Relaxed structures from a DFT study of these cases:
- an O vacancy with 2 N in place of 2 O beside it near the interface of amorphous Al2O3 on amorphous InGa3Zn2O8
- an O vacancy near the interface of amorphous Al2O3 on amorphous InGa3Zn2O8

They can include metastable forms and reference structures, such as a clean host or a free molecule. Learned potentials proposed many of the starting structures, and made any amorphous part.

A periodic cell (Al52Ga30In10N2O155Zn20, charge +1, net moment 1 μB), relaxed in HSE06:
269
Lattice="11 0 0 0 11 0 0 0 25.3497" pbc="T T T"
O 7.905 9.389 0.229
Ga 8.401 3.957 0.255
O 0.318 9.919 0.28
In 2.556 3.907 0.427
Zn 7.592 0.343 0.728
Zn 3.651 0.697 0.702
O 5.626 7.18 0.663
Ga 9.616 9.102 0.939
Ga 5.567 5.236 0.964
Ga 3.472 7.333 0.984
O 3.713 5.468 1.139
O 5.835 3.205 1.212
O 8.975 5.503 1.181
O 1.549 7.731 1.188
In 0.008 6.211 1.276
O 8.994 2.872 1.634
O 3.015 2.317 1.68
Zn 10.936 2.892 1.681
O 3.308 10.127 1.739
O 0.373 1.011 1.758
Zn 1.465 9.703 1.901
O 9.002 10.565 2.145
O 6.293 0.373 2.186
O 0.771 4.484 2.339
O 9.884 7.816 2.333
Ga 6.051 2.111 2.633
O 3.963 7.819 2.738
O 6.01 5.521 2.792
Zn 8.324 6.415 2.813
Ga 10.306 0.4 3.145
O 7.257 8.014 3.059
Zn 8.671 3.683 3.317
Ga 5.635 7.295 3.322
Ga 3.866 9.893 3.449
Ga 2.833 2.034 3.457
In 7.29 10.014 3.452
O 0.379 9.848 3.593
O 4.654 2.559 3.865
Zn 4.781 4.597 3.917
O 0.941 6.738 3.85
O 7.276 2.45 3.963
Ga 10.712 8.095 3.969
O 2.88 0.371 4.13
Ga 1.256 4.835 4.076
Zn 2.796 7.145 4.243
O 9.987 1.829 4.303
O 8.662 5.239 4.367
O 5.431 9.76 4.378
O 1.757 2.97 4.564
O 3.096 5.23 4.67
O 2.959 8.916 4.969
O 8.586 10.669 4.958
O 5.162 7.212 5.131
Zn 1.621 10.346 5.106
Ga 8.28 1.508 5.233
Ga 5.439 2.463 5.585
O 5.858 4.264 5.648
O 9.982 7.986 5.616
O 0.479 4.701 5.795
Zn 10.64 2.933 5.853
Ga 4.612 8.835 5.933
O 6.61 1.177 6.146
In 7.749 4.962 6.274
Zn 4.728 5.894 6.405
O 8.721 2.834 6.535
In 2.396 3.848 6.492
Zn 10.659 6.298 6.601
O 3.989 2.425 6.736
In 9.02 9.518 6.677
O 0.564 10.266 6.661
O 4.47 10.428 6.945
O 6.985 9.149 7.169
O 0.89 2.49 7.423
O 1.28 7.011 7.432
Ga 6.233 10.805 7.351
O 9.13 5.691 7.567
Zn 1.397 0.612 7.713
O 3.572 5.059 7.724
O 6.236 6.019 7.664
O 4.148 8.007 7.697
Ga 0.819 8.711 7.712
O 8.754 0.191 8.071
Ga 4.337 1.868 8.447
O 10.066 8.744 8.37
In 7.924 2.149 8.487
Ga 3.766 9.741 8.589
O 6.01 1.109 8.708
Zn 2.759 6.655 8.714
In 6.074 7.827 8.728
O 3.031 0.673 8.827
O 6.974 3.934 8.947
Ga 5.3 4.803 8.877
O 1.981 9.395 8.913
Ga 0.233 2.706 9.161
Zn 8.658 5.002 9.305
O 0.159 0.839 9.588
O 9.532 3.16 9.592
O 4.339 3.265 9.641
O 5.335 9.643 9.609
Ga 9.449 7.874 9.825
Ga 9.498 10.941 9.781
O 1.371 3.934 9.9
O 4.67 6.268 9.916
O 7.667 7.535 9.989
Zn 1.783 10.964 10.291
Zn 6.193 0.157 10.546
O 8.109 0.963 10.538
O 9.826 6.21 10.519
O 1.832 6.806 10.631
Ga 2.895 3.299 10.763
O 9.824 9.442 10.896
In 0.514 5.306 11.344
O 2.329 1.675 11.432
O 2.765 9.749 11.354
In 9.042 2.561 11.731
Ga 4.323 6.134 11.713
Zn 7.849 6.516 11.653
Ga 2.081 8.175 11.824
O 8.043 4.409 11.897
O 3.235 4.611 12.028
O 5.216 0.814 12.089
O 10.931 3.391 12.305
O 6.015 6.059 12.409
Zn 3.523 0.089 12.481
O 10.284 0.91 12.651
Ga 9.899 9.183 12.738
Ga 1.007 1.571 12.763
O 3.532 7.441 12.804
O 8.402 7.993 12.929
O 0.544 8.237 12.994
Al 6.805 4.637 13.088
Ga 6.12 1.639 13.423
O 7.92 1.878 13.434
O 5.577 3.433 13.421
O 0.285 5.549 13.459
O 1.883 0.085 13.552
Zn 3.681 3.797 13.715
O 1.762 2.796 13.989
O 6.661 10.323 14.011
Al 0.29 3.864 14.081
Ga 7.132 8.604 14.091
Ga 9.273 0.976 14.343
Al 0.554 7.021 14.33
O 9.652 10.061 14.345
N 7.425 5.618 14.589
Al 3.73 7.512 14.583
O 10.173 2.58 15.019
O 4.162 5.76 15.014
O 5.725 7.682 15.006
O 3.333 9.269 15.083
O 2.071 6.891 15.162
Al 1.991 10.512 15.168
O 5.632 1.467 15.272
O 10.225 7.412 15.412
Al 6.579 0.012 15.605
Al 5.827 5.829 15.627
O 3.447 3.507 15.694
Al 8.629 6.6 15.711
Al 1.871 2.661 15.878
N 0.858 4.27 15.94
Al 2.542 5.278 15.887
O 8.075 8.39 15.886
Al 9.912 9.146 15.878
O 8.27 0.377 16.043
O 2.308 0.986 16.096
O 0.618 9.789 16.076
Al 4.938 2.763 16.284
Al 10.047 3.656 16.497
O 5.947 4.194 16.501
O 9.046 5.145 16.62
O 5.722 9.866 16.581
Al 4.071 9.375 16.688
Al 6.397 8.218 16.851
O 8.296 2.864 17.05
O 6.886 6.444 17.086
O 4.366 7.729 17.197
Al 7.503 4.403 17.311
Al 8.175 1.241 17.594
O 2.741 5.429 17.63
O 2.939 10.205 17.62
O 4.446 1.965 17.739
Al 1.185 9.66 17.801
O 1.71 2.582 17.868
Al 2.816 1.019 17.999
Al 3.071 7.065 18.223
O 1.559 7.985 18.202
O 10.331 9.145 18.191
O 6.702 0.619 18.329
O 10.457 3.473 18.274
Al 1.354 4.407 18.28
O 6.999 8.548 18.484
O 9.588 0.861 18.561
O 0.222 5.739 18.555
O 1.058 0.251 18.667
Al 0.129 1.861 18.712
Al 7.42 6.841 18.925
O 7.727 4.832 19.015
Al 10.918 7.448 18.955
Al 9.621 5.078 19.087
O 9.159 6.877 19.057
Al 5.294 1.551 19.267
Al 6.538 10.071 19.438
Al 9.639 10.278 19.416
O 3.567 0.892 19.717
O 4.887 9.371 19.69
O 3.619 6.847 19.852
O 6.142 2.943 20.136
O 2.006 4.32 20.077
O 6.112 6.433 20.056
O 8.133 10.102 20.247
O 0.655 1.922 20.382
Al 1.153 0.158 20.561
O 5.931 0.497 20.641
Al 6.252 4.716 20.566
O 2.222 9.724 20.599
O 0.365 7.466 20.674
Al 5.087 7.845 20.676
Al 3.897 10.41 20.736
O 9.948 4.705 20.758
O 10.595 10.361 20.846
Al 3.084 5.529 20.858
Al 1.49 3.11 21.292
O 4.503 4.599 21.387
Al 6.74 1.854 21.508
Al 0.222 5.844 21.615
Al 1.877 8.162 21.569
O 6.451 8.589 21.589
O 3.758 8.304 21.901
Al 7.775 9.601 21.918
O 8.405 2.382 22.009
O 7.317 4.913 22.041
O 1.982 6.297 21.99
Al 8.992 4.249 22.206
O 1.195 0.373 22.34
O 2.841 2.473 22.277
O 0.618 4.062 22.449
O 4.078 10.969 22.497
Al 4.282 3.413 22.689
Al 10.779 10.192 22.656
O 9.917 6.066 22.798
O 9.247 9.08 22.753
O 7.262 0.123 22.871
O 5.774 2.488 22.856
Al 2.652 0.855 23.087
O 0.945 8.816 23.057
O 5.125 6.427 23.334
Al 8.585 1.381 23.491
Al 6.69 5.801 23.459
Al 4.342 7.945 23.501
Al 5.532 10.838 23.541
Al 9.37 7.499 23.581
O 10.089 0.507 23.892
O 9.376 3.81 23.973
Al 0.138 4.008 24.108
O 7.697 7.134 24.051
O 5.522 9.17 24.14
O 4.161 3.514 24.438
O 3.006 8.033 24.641
O 2.213 0.597 24.731
Al 5.82 2.62 24.785
O 6.732 4.606 24.831
Al 1.169 8.395 24.803
O 5.22 0.895 24.908
O 7.636 1.935 24.881
O 1.011 5.192 25.044
O 10.379 7.725 25.016
O 0.606 2.624 25.092
Al 6.699 8.217 25.078
Al 0.5 0.779 25.248

A periodic cell (Al52Ga30In10N2O155Zn20, charge +1, net moment 1 μB), relaxed in HSE06:
269
Lattice="11 0 0 0 11 0 0 0 25.3497" pbc="T T T"
Ga 8.38 3.929 0.238
O 7.884 9.375 0.238
O 0.302 9.913 0.283
In 2.544 3.907 0.417
Zn 7.565 0.323 0.714
Zn 3.627 0.696 0.7
O 5.622 7.187 0.697
Ga 9.604 9.095 0.934
Ga 5.557 5.236 0.954
Ga 3.459 7.336 0.988
O 3.703 5.468 1.138
O 5.821 3.196 1.208
O 8.967 5.479 1.16
O 1.535 7.727 1.188
In 10.995 6.201 1.258
O 8.995 2.845 1.61
O 3.004 2.322 1.682
Zn 10.941 2.888 1.673
O 3.311 10.126 1.749
O 0.373 1.006 1.753
Zn 1.467 9.705 1.89
O 9.001 10.553 2.147
O 6.293 0.363 2.193
O 0.762 4.485 2.342
O 9.886 7.805 2.332
Ga 6.058 2.104 2.627
O 6.011 5.515 2.786
Zn 8.321 6.415 2.775
O 3.955 7.824 2.75
Ga 10.309 0.395 3.136
O 7.263 8.007 3.08
Zn 8.686 3.67 3.28
Ga 5.634 7.291 3.307
Ga 2.843 2.035 3.459
Ga 3.882 9.889 3.456
In 7.301 10.01 3.457
O 0.394 9.85 3.59
O 4.667 2.555 3.867
Zn 4.787 4.587 3.905
O 0.973 6.743 3.865
O 7.29 2.446 3.956
Ga 10.736 8.091 3.952
O 2.91 0.375 4.136
Ga 1.275 4.839 4.07
O 10.008 1.827 4.297
O 8.705 5.235 4.311
Zn 2.822 7.147 4.282
O 5.445 9.766 4.396
O 1.769 2.968 4.573
O 3.117 5.221 4.68
O 2.978 8.922 5.008
O 8.606 10.669 4.96
O 5.164 7.219 5.131
Zn 1.636 10.359 5.093
Ga 8.307 1.512 5.226
Ga 5.471 2.459 5.579
O 5.899 4.263 5.627
O 10.043 8.011 5.617
Zn 10.684 2.941 5.84
O 0.52 4.718 5.798
Ga 4.635 8.839 5.954
O 6.644 1.178 6.152
In 7.811 4.956 6.196
Zn 4.819 5.878 6.403
O 8.753 2.851 6.514
In 2.435 3.876 6.496
Zn 10.733 6.334 6.587
O 4.026 2.442 6.743
In 9.088 9.541 6.679
O 0.638 10.312 6.683
O 4.546 10.411 6.995
O 7.08 9.144 7.242
O 0.919 2.537 7.439
Ga 6.314 10.8 7.37
O 9.191 5.685 7.49
O 1.344 7.039 7.451
Zn 1.451 0.677 7.726
O 3.638 5.081 7.736
O 6.314 6.005 7.661
O 4.235 8.008 7.75
Ga 0.917 8.756 7.707
O 8.81 0.224 8.062
Ga 4.394 1.869 8.445
O 10.162 8.785 8.353
In 7.975 2.18 8.481
O 6.057 1.101 8.717
Zn 2.87 6.725 8.674
Ga 3.859 9.736 8.655
O 3.09 0.674 8.836
In 6.184 7.788 8.787
Ga 5.321 4.798 8.885
O 6.964 3.908 8.965
O 2.062 9.38 8.958
Ga 0.238 2.781 9.174
Zn 8.475 5.174 9.178
O 0.197 0.893 9.597
O 9.539 3.279 9.581
O 4.38 3.255 9.654
O 5.445 9.609 9.68
Ga 9.534 0.005 9.789
Ga 9.583 7.894 9.791
O 1.464 3.943 9.889
O 7.893 7.16 9.857
O 4.844 6.262 9.963
Zn 1.841 0.006 10.293
O 8.142 1.044 10.505
Zn 6.23 0.21 10.583
O 10.194 6.371 10.609
O 2.24 6.847 10.746
Ga 2.961 3.268 10.787
O 9.749 9.474 10.878
In 0.802 5.322 11.37
O 2.877 9.82 11.36
O 2.335 1.681 11.459
In 9.045 2.662 11.694
Ga 4.141 6.318 11.668
Zn 8.513 6.374 11.701
O 7.976 4.542 11.915
Ga 2.139 8.309 11.93
O 5.199 0.978 12.043
O 3.208 4.654 12.021
O 10.907 3.465 12.273
Zn 3.559 0.162 12.546
O 5.947 6.534 12.513
O 10.262 0.969 12.608
Ga 9.824 9.163 12.72
Ga 0.996 1.55 12.777
O 8.417 7.902 12.873
Al 6.712 4.981 13.027
O 3.486 7.515 12.982
O 0.54 8.267 12.954
Ga 6.072 1.932 13.311
O 7.874 1.881 13.307
O 5.557 3.699 13.322
O 0.438 5.553 13.436
Ga 6.645 8.136 13.495
O 1.863 0.058 13.554
O 6.484 9.93 13.736
Zn 3.661 3.991 13.777
O 1.716 2.785 13.982
Al 0.27 3.866 14.06
Ga 9.219 1.007 14.275
Al 0.599 7.041 14.29
O 9.647 10.09 14.282
N 7.359 5.717 14.613
Al 3.688 7.526 14.795
O 10.099 2.606 14.963
O 5.556 1.413 15.068
O 4.094 5.714 15.053
O 5.696 7.618 15.083
O 3.302 9.316 15.12
Al 1.933 10.491 15.188
Al 6.473 10.836 15.228
O 2.019 6.907 15.266
O 10.218 7.379 15.276
O 3.42 3.451 15.681
Al 5.764 5.809 15.72
Al 8.639 6.623 15.696
O 8.081 0.386 15.833
Al 9.868 9.099 15.76
Al 1.829 2.646 15.869
N 0.804 4.249 15.922
Al 2.453 5.265 15.93
O 2.214 0.967 16.107
O 8.209 8.362 16.055
O 0.548 9.749 16.09
Al 4.912 2.671 16.223
Al 9.993 3.641 16.476
O 5.92 4.12 16.471
O 5.717 9.861 16.477
O 8.989 5.135 16.593
Al 4.06 9.391 16.731
Al 6.548 8.278 16.752
O 8.264 2.819 17.003
O 6.787 6.433 17.134
O 4.153 7.684 17.064
Al 7.47 4.354 17.3
Al 8.076 1.16 17.454
O 2.886 10.192 17.645
O 4.418 1.881 17.679
O 2.67 5.378 17.662
Al 1.116 9.627 17.831
O 1.659 2.573 17.868
Al 2.751 1.002 17.997
Al 2.976 7.037 18.209
O 1.489 7.955 18.236
O 6.665 0.595 18.34
O 10.4 3.458 18.261
Al 1.286 4.377 18.324
O 10.331 9.121 18.315
O 9.519 0.807 18.439
O 6.921 8.556 18.468
O 0.16 5.722 18.588
O 1.004 0.243 18.673
Al 0.053 1.833 18.686
Al 7.345 6.846 18.899
O 7.675 4.778 19.008
Al 10.848 7.442 18.997
Al 9.555 5.062 19.104
O 9.083 6.851 19.078
Al 5.257 1.527 19.238
Al 6.491 10.063 19.431
Al 9.584 10.287 19.42
O 3.517 0.909 19.709
O 4.826 9.366 19.667
O 3.582 6.83 19.826
O 6.083 2.921 20.128
O 1.968 4.301 20.09
O 6.072 6.42 20.058
O 8.079 10.097 20.251
O 0.585 1.923 20.364
Al 6.224 4.698 20.544
Al 1.097 0.161 20.562
O 5.859 0.475 20.641
Al 5.034 7.837 20.648
O 2.177 9.731 20.616
O 0.307 7.452 20.713
Al 3.86 10.426 20.721
O 9.903 4.682 20.77
Al 3.052 5.52 20.851
O 10.524 10.406 20.865
Al 1.45 3.083 21.289
O 4.473 4.597 21.389
Al 6.689 1.831 21.493
Al 0.19 5.82 21.626
Al 1.835 8.154 21.571
O 6.394 8.583 21.578
O 3.718 8.27 21.892
Al 7.731 9.579 21.913
O 8.357 2.36 21.996
O 7.279 4.894 22.035
O 1.952 6.284 21.987
Al 8.945 4.211 22.2
O 1.149 0.389 22.343
O 2.811 2.458 22.273
O 0.596 4.047 22.448
O 4.037 10.948 22.5
Al 4.251 3.401 22.679
Al 10.735 10.193 22.657
O 9.898 6.038 22.826
O 9.208 9.065 22.753
O 7.224 0.106 22.868
O 5.737 2.468 22.852
Al 2.617 0.843 23.084
O 0.914 8.824 23.062
O 5.095 6.414 23.383
Al 8.547 1.367 23.481
Al 6.663 5.791 23.451
Al 4.314 7.937 23.49
Al 5.496 10.825 23.535
Al 9.347 7.486 23.578
O 10.05 0.496 23.904
O 9.349 3.767 23.959
O 7.671 7.125 24.045
Al 0.11 3.999 24.1
O 5.497 9.159 24.137
O 4.138 3.502 24.433
O 2.987 8.037 24.644
O 2.19 0.585 24.732
Al 5.791 2.605 24.779
O 6.714 4.599 24.828
Al 1.151 8.397 24.8
O 5.197 0.879 24.91
O 7.603 1.924 24.877
O 0.993 5.179 25.037
O 10.359 7.721 25.015
O 0.589 2.618 25.086
Al 6.675 8.208 25.072
Al 0.476 0.773 25.242

A periodic cell (Al52Ga30In10N2O155Zn20), relaxed in HSE06:
269
Lattice="11 0 0 0 11 0 0 0 25.3497" pbc="T T T"
Ga 8.375 3.95 0.24
O 7.885 9.373 0.228
O 0.291 9.913 0.283
In 2.531 3.907 0.418
Zn 7.581 0.324 0.71
Zn 3.615 0.692 0.689
O 5.618 7.193 0.7
Ga 5.548 5.241 0.94
Ga 9.596 9.087 0.941
Ga 3.44 7.337 0.982
O 3.694 5.472 1.124
O 5.809 3.193 1.198
O 8.957 5.497 1.161
O 1.52 7.728 1.179
In 10.987 6.201 1.257
O 8.979 2.862 1.608
O 2.987 2.315 1.671
Zn 10.924 2.882 1.682
O 3.287 10.131 1.744
O 0.352 0.999 1.76
Zn 1.445 9.701 1.901
O 8.996 10.552 2.14
O 6.291 0.349 2.171
O 0.756 4.483 2.332
O 9.883 7.801 2.34
Ga 6.055 2.09 2.608
O 3.943 7.828 2.733
O 6.007 5.513 2.768
Zn 8.315 6.403 2.799
O 7.26 8.007 3.067
Ga 10.295 0.382 3.158
Zn 8.676 3.655 3.303
Ga 5.627 7.293 3.278
Ga 2.831 2.022 3.45
Ga 3.859 9.887 3.451
In 7.299 10.01 3.46
O 0.379 9.836 3.604
O 4.66 2.535 3.843
O 0.977 6.742 3.849
O 7.286 2.414 3.937
Zn 4.795 4.569 3.888
Ga 10.724 8.072 3.975
O 2.87 0.364 4.134
Ga 1.273 4.84 4.063
O 9.995 1.842 4.288
O 8.686 5.223 4.334
Zn 2.829 7.142 4.28
O 5.435 9.769 4.367
O 1.763 2.971 4.552
O 3.12 5.214 4.648
O 8.645 10.654 4.939
O 2.981 8.92 4.997
O 5.154 7.218 5.098
Zn 1.622 10.327 5.121
Ga 8.3 1.49 5.228
Ga 5.473 2.438 5.554
O 5.91 4.238 5.6
O 10.021 7.968 5.635
Zn 10.653 2.957 5.847
O 0.517 4.718 5.79
Ga 4.655 8.848 5.937
O 6.63 1.138 6.103
In 7.807 4.953 6.248
Zn 4.81 5.854 6.349
O 8.731 2.828 6.516
In 2.426 3.849 6.479
O 4.026 2.427 6.712
Zn 10.713 6.299 6.66
In 9.095 9.519 6.697
O 0.594 10.26 6.696
O 4.544 10.435 6.963
O 7.056 9.146 7.16
O 0.909 2.505 7.4
Ga 6.317 10.806 7.376
O 1.338 7.023 7.479
O 9.213 5.575 7.561
O 6.299 5.993 7.606
Zn 1.425 0.636 7.723
O 3.639 5.056 7.681
O 4.241 8.027 7.708
Ga 0.861 8.721 7.781
O 8.792 0.222 8.035
Ga 4.396 1.874 8.418
O 10.113 8.745 8.423
In 7.987 2.223 8.507
Zn 2.91 6.707 8.644
Ga 3.853 9.754 8.612
O 6.074 1.141 8.689
In 6.187 7.804 8.732
O 3.087 0.689 8.813
Ga 5.336 4.807 8.858
O 2.062 9.404 8.941
O 6.991 3.959 9.031
Ga 0.257 2.765 9.143
Zn 8.466 5.29 9.345
O 0.217 0.878 9.563
O 9.574 3.243 9.595
O 4.402 3.26 9.631
O 5.459 9.658 9.602
Ga 9.544 10.994 9.745
O 1.512 3.919 9.815
O 7.839 7.199 9.773
O 4.74 6.281 9.864
Ga 9.487 7.899 9.936
Zn 1.858 0.015 10.289
O 8.158 1.034 10.482
Zn 6.257 0.206 10.571
O 10.181 6.324 10.621
O 2.193 6.872 10.72
Ga 2.988 3.267 10.765
O 9.809 9.529 10.888
In 0.867 5.31 11.287
O 2.888 9.828 11.348
O 2.379 1.684 11.445
Ga 4.18 6.34 11.629
In 9.099 2.65 11.68
Ga 2.131 8.321 11.915
O 8.146 4.55 11.973
O 3.18 4.673 11.996
O 5.246 0.954 12.058
O 10.999 3.507 12.22
Zn 9.233 6.105 12.397
O 5.888 6.494 12.408
Zn 3.597 0.149 12.54
O 10.309 1.02 12.607
Ga 9.872 9.237 12.729
Ga 1.049 1.574 12.767
O 8.618 7.887 12.78
O 3.473 7.519 12.928
Al 6.809 5.077 12.979
O 0.573 8.304 12.983
O 7.905 1.836 13.263
Ga 6.113 1.97 13.293
O 5.654 3.748 13.271
O 0.068 5.639 13.415
O 1.897 0.08 13.545
Ga 6.855 7.88 13.607
Zn 3.78 4.09 13.751
O 6.651 9.744 13.776
O 1.698 2.821 13.971
Al 0.242 3.894 14.038
Ga 9.238 1.032 14.276
Al 0.548 7.077 14.314
O 9.7 10.147 14.299
N 7.42 6.009 14.46
Al 3.706 7.545 14.711
O 10.07 2.677 14.93
O 5.601 1.397 15.026
O 4.117 5.72 15.005
O 5.558 7.678 15.131
O 3.26 9.305 15.119
O 2.029 6.866 15.171
Al 1.925 10.511 15.181
Al 6.528 10.775 15.173
O 10.224 7.439 15.362
O 3.455 3.459 15.633
Al 5.845 5.862 15.579
Al 8.614 6.657 15.716
O 8.106 0.405 15.83
Al 1.854 2.679 15.827
Al 9.84 9.154 15.797
N 0.826 4.283 15.889
Al 2.497 5.273 15.907
O 2.218 0.998 16.086
O 8.18 8.42 16.076
O 0.543 9.799 16.101
Al 4.959 2.683 16.169
O 5.966 4.149 16.354
Al 10.001 3.687 16.462
O 5.703 9.916 16.472
O 9.025 5.182 16.649
Al 6.481 8.295 16.733
Al 4.053 9.404 16.709
O 8.27 2.857 16.998
O 6.819 6.439 17.083
O 4.187 7.745 17.181
Al 7.469 4.406 17.258
Al 8.081 1.194 17.435
O 4.449 1.926 17.645
O 2.676 5.409 17.645
O 2.892 10.232 17.628
Al 1.125 9.66 17.823
O 1.678 2.603 17.851
Al 2.77 1.04 17.964
O 10.423 3.481 18.24
Al 2.978 7.064 18.227
O 1.487 7.984 18.227
O 6.68 0.626 18.336
Al 1.292 4.404 18.309
O 10.326 9.152 18.305
O 9.518 0.836 18.436
O 6.891 8.568 18.452
O 0.168 5.75 18.586
O 1.009 0.269 18.669
Al 0.065 1.855 18.668
Al 7.336 6.866 18.868
O 7.652 4.808 18.987
Al 10.844 7.471 18.98
Al 9.547 5.093 19.058
O 9.077 6.881 19.065
Al 5.272 1.563 19.21
Al 6.486 10.088 19.394
Al 9.57 10.31 19.41
O 3.536 0.951 19.677
O 4.835 9.395 19.696
O 3.557 6.852 19.852
O 6.06 6.446 20.037
O 6.084 2.952 20.116
O 1.962 4.32 20.087
O 8.063 10.09 20.239
O 0.58 1.942 20.353
Al 6.232 4.728 20.518
Al 1.084 0.179 20.552
O 5.86 0.508 20.629
O 2.188 9.766 20.616
O 9.888 4.707 20.736
O 0.309 7.482 20.698
Al 5.027 7.857 20.654
Al 3.867 10.482 20.702
Al 3.04 5.534 20.863
O 10.512 10.423 20.857
Al 1.437 3.102 21.281
O 4.468 4.616 21.389
Al 6.682 1.866 21.478
Al 0.171 5.843 21.596
Al 1.838 8.171 21.564
O 6.383 8.563 21.621
O 3.705 8.268 21.904
Al 7.718 9.578 21.905
O 8.352 2.372 21.994
O 7.275 4.912 22.022
O 1.925 6.289 21.992
Al 8.951 4.242 22.188
O 1.134 0.408 22.335
O 2.798 2.477 22.27
O 0.555 4.046 22.435
O 4.031 10.971 22.489
Al 10.725 10.204 22.649
Al 4.244 3.417 22.674
O 9.201 9.072 22.741
O 5.733 2.486 22.845
O 9.875 6.056 22.794
O 7.216 0.102 22.865
Al 2.605 0.856 23.077
O 0.909 8.84 23.055
Al 6.656 5.797 23.443
O 5.083 6.413 23.405
Al 8.531 1.363 23.47
Al 4.309 7.94 23.495
Al 5.488 10.828 23.528
Al 9.335 7.495 23.57
O 10.037 0.498 23.899
O 9.336 3.798 23.959
O 7.663 7.128 24.045
Al 0.099 3.994 24.096
O 5.481 9.168 24.15
O 4.126 3.507 24.428
O 2.975 8.043 24.642
O 2.174 0.587 24.724
Al 5.783 2.608 24.772
O 6.707 4.603 24.822
Al 1.14 8.403 24.794
O 5.178 0.888 24.895
O 7.595 1.921 24.869
O 0.982 5.176 25.03
O 10.351 7.721 25.005
O 0.569 2.614 25.087
Al 6.668 8.212 25.071
Al 0.462 0.771 25.246
